Relaxed structures: AlAs0.6875Sb0.3125/AlAs0.25Sb0.75 on InP(001)

Each layer is strained to the substrate's lattice, and an alloy is one quasirandom cell.

A superlattice of the two layers (Al48As24Sb24), relaxed in r2SCAN:
96
Lattice="8.3226 0 0 0 8.3226 0 0 0 35.8115" pbc="T T T"
Al 0.101 0.085 0.7
Al 0.036 4.088 0.776
Al 4.05 8.311 0.79
Al 4.135 4.17 0.863
As 2.053 0.007 2.211
Sb 6.259 0.002 2.214
As 2.064 4.156 2.239
As 6.264 4.154 2.197
Al 2.078 2.067 3.601
Al 2.064 6.257 3.6
Al 6.242 2.179 3.691
Al 6.258 6.14 3.689
As 0.03 2.08 5.01
As 4.129 2.081 5.009
As 0.032 6.244 5.025
As 4.13 6.243 5.025
Al 0.009 0.005 6.408
Al 4.154 0.021 6.427
Al 4.049 4.144 6.374
Al 0.106 4.158 6.353
As 2.066 0.021 7.818
As 6.26 0.033 7.809
As 2.062 4.136 7.821
Sb 6.253 4.145 7.837
Al 2.074 6.227 9.15
Al 1.994 2.092 9.247
Al 6.244 6.364 9.261
Al 6.35 1.977 9.357
As 0.046 2.085 10.803
Sb 4.136 2.082 10.801
Sb 0.036 6.239 10.805
Sb 4.122 6.234 10.802
Al 0.129 0.1 12.274
Al 8.322 4.065 12.338
Al 4.016 0.001 12.371
Al 4.171 4.152 12.431
As 2.047 0.016 13.821
Sb 6.257 0.011 13.753
As 2.062 4.142 13.763
As 6.264 4.139 13.807
Al 2.075 2.097 15.178
Al 2.062 6.222 15.155
Al 6.24 2.148 15.278
Al 6.256 6.167 15.253
As 0.034 2.08 16.596
As 4.12 2.08 16.593
As 0.035 6.24 16.586
As 4.122 6.24 16.584
Al 0.031 4.165 17.934
Al 4.061 0.011 18.002
Al 4.126 4.151 17.953
Al 0.091 8.317 17.983
As 2.06 0.018 19.497
Sb 6.252 0.009 19.502
Sb 6.254 4.144 19.51
Sb 2.064 4.156 19.569
Al 2.072 6.368 20.999
Al 1.987 1.971 21.053
Al 6.348 2.072 21.136
Al 6.24 6.241 21.084
As 0.026 2.056 22.588
Sb 4.146 2.059 22.589
Sb 0.019 6.256 22.655
Sb 4.134 6.26 22.653
Al 0 0.128 24.134
Al 0.018 4.023 24.111
Al 4.163 0.031 24.238
Al 4.144 4.127 24.21
Sb 2.054 0.066 25.788
Sb 6.27 0.068 25.785
Sb 2.054 4.087 25.79
Sb 6.267 4.093 25.784
Al 2.063 6.24 27.284
Al 6.259 6.257 27.298
Al 2.079 2.074 27.498
Al 6.242 2.059 27.508
As 0.01 2.049 28.89
As 4.149 2.049 28.891
Sb 0.01 6.268 28.902
Sb 4.151 6.266 28.896
Al 4.171 4.034 30.341
Al 8.312 4.048 30.318
Al 0.091 0.111 30.434
Al 4.064 0.124 30.453
As 2.062 0.083 31.943
Sb 2.065 4.115 31.903
Sb 6.254 0.068 31.962
Sb 6.258 4.093 31.954
Al 2.075 6.339 33.327
Al 1.988 2.024 33.51
Al 6.242 6.242 33.469
Al 6.361 2.081 33.657
Sb 0.046 6.237 35.008
Sb 4.112 6.23 35.008
As 0.059 2.095 35.082
Sb 4.128 2.093 35.064
